Relaxed point defects in Zr2BN (Cmcm)

Each is one defect in a periodic cell, named by the atoms that it adds and removes. Nearby atoms may have rearranged, and its site needn't be the most stable one. Unless it was free, the lattice is the bulk crystal's, which may come from another functional.

One interstitial Br atom (B18BrN18Zr36), relaxed in r2SCAN with the lattice free:
73
Lattice="0 0.0338 -9.7179 5.0566 9.6835 -0.0338 20.2265 19.367 -0.0676" pbc="T T T"
Zr 16.857 20.813 -8.958
N 20.217 23.104 -8.972
N 3.384 3.737 -8.904
Zr 3.37 5.967 -8.89
N 11.801 13.413 -8.93
Zr 11.801 15.682 -8.883
Zr 15.175 15.65 -8.924
B 15.196 18.946 -8.947
B 18.518 18.946 -8.947
Zr 8.552 11.132 -8.785
Zr 20.106 20.816 -8.819
B 6.744 8.865 -8.745
Zr 21.914 23.205 -7.376
N 5.043 6.034 -7.278
B 6.744 10.057 -7.336
B 10.15 10.069 -7.292
Zr 10.125 13.511 -7.327
Zr 13.477 13.511 -7.327
N 13.502 15.718 -7.312
Zr 16.857 17.961 -7.33
B 18.508 19.752 -7.326
N 21.914 25.399 -7.346
Zr 5.039 8.287 -7.237
Zr 8.45 8.287 -7.237
Zr 8.479 11.149 -5.756
Zr 20.179 20.833 -5.79
N 3.383 3.721 -5.667
Zr 3.372 5.929 -5.655
B 6.744 9.384 -5.709
N 11.801 13.371 -5.703
Zr 11.801 15.593 -5.688
Zr 15.173 15.612 -5.689
B 15.194 18.962 -5.71
B 18.521 18.962 -5.71
Zr 16.857 20.8 -5.717
N 20.219 23.088 -5.735
B 6.744 10.443 -4.243
N 5.036 6.013 -4.054
Zr 5.091 8.296 -4.076
Zr 8.397 8.296 -4.076
B 10.137 10.077 -4.08
Zr 10.134 13.492 -4.082
Zr 13.468 13.492 -4.082
N 13.509 15.696 -4.088
Zr 16.857 17.962 -4.096
B 18.521 19.76 -4.113
Zr 21.914 23.138 -4.137
N 21.914 25.383 -4.117
B 6.744 9.574 -2.866
Zr 8.581 11.19 -2.59
Zr 20.077 20.874 -2.623
Zr 3.374 5.949 -2.452
N 11.801 13.326 -2.461
Zr 11.801 15.599 -2.473
Zr 15.171 15.633 -2.486
B 15.177 18.92 -2.482
B 18.537 18.92 -2.482
Zr 16.857 20.782 -2.473
N 20.218 23.114 -2.509
N 3.383 3.747 -2.442
B 6.744 8.113 -2.363
Zr 16.857 17.964 -0.854
B 18.555 19.771 -0.856
Zr 21.914 23.236 -0.876
N 21.914 25.426 -0.873
N 5.051 5.998 -0.782
Zr 5.067 8.221 -0.8
Zr 8.422 8.221 -0.8
B 10.103 10.088 -0.823
Br 6.744 10.91 -0.83
Zr 10.125 13.481 -0.814
Zr 13.476 13.481 -0.814
N 13.494 15.682 -0.816
